Relaxed point defects in BaTiO3 (Amm2)

Each is one defect in a periodic cell, named by the atoms that it adds and removes. Nearby atoms may have rearranged, and its site needn't be the most stable one. Unless it was free, the lattice is the bulk crystal's, which may come from another functional.

One O vacancy (Ba12O35Ti12, charge +2), loosely relaxed in r2SCAN:
59
Lattice="-7.9264 0 -5.7488 -3.9632 -8.5744 -2.8744 -3.9632 -2.8581 8.6231" pbc="T T T"
O -9.907 -4.324 -7.094
O -11.83 -8.495 -5.716
O -7.985 -8.496 -5.718
O -7.936 -2.865 -5.67
Ti -9.902 -8.798 -5.542
O -9.91 -7.109 -4.303
O -13.849 -10.015 -4.199
O -5.936 -7.113 -4.203
O -9.913 -4.334 -4.219
O -5.923 -4.325 -4.178
O -5.944 -1.289 -4.208
Ti -9.904 -5.722 -2.979
Ti -5.936 -5.739 -2.95
Ba -11.898 -8.581 -2.865
Ba -7.942 -2.894 -2.88
Ba -7.898 -8.581 -2.842
O -7.94 -5.732 -2.801
O -3.905 -5.753 -2.728
O -9.95 -7.201 -1.35
O -5.947 -1.454 -1.356
O -13.87 -9.953 -1.258
O -9.926 -9.967 -1.339
O -5.946 -7.176 -1.334
O -9.908 -4.245 -1.346
O -5.951 -4.249 -1.319
O -2.007 -1.49 -1.344
Ti -13.866 -8.422 -0.183
Ti -9.904 -8.59 -0.089
Ti -5.942 -8.576 -0.093
Ti -9.894 -2.862 -0.092
Ti -1.966 -2.874 -0.094
Ba -11.866 -5.683 -0.006
Ba -7.951 -5.74 -0.016
Ba -3.988 -5.712 0.029
Ti -5.942 -2.98 0.027
O -11.953 -8.611 0.137
O -7.934 -8.577 0.07
O -3.977 -2.861 0.073
O -7.924 -2.849 0.08
O -9.911 -10.025 1.531
O -9.91 -7.098 1.538
O -5.953 -7.083 1.53
O -9.912 -4.311 1.533
O -5.953 -4.276 1.497
O -1.973 -1.392 1.545
Ti -9.89 -5.706 2.771
Ti -5.943 -5.717 2.78
Ba -7.941 -8.58 2.852
Ba -11.83 -8.545 2.91
O -7.926 -5.695 2.943
O -3.976 -5.705 2.93
Ba -7.923 -2.875 2.878
Ba -3.944 -2.853 2.881
O -5.951 -7.11 4.337
O -5.957 -4.236 4.401
Ti -5.928 -2.844 5.64
Ba -7.925 -5.724 5.748
O -3.971 -2.851 5.819
Ba -3.982 -2.891 8.607
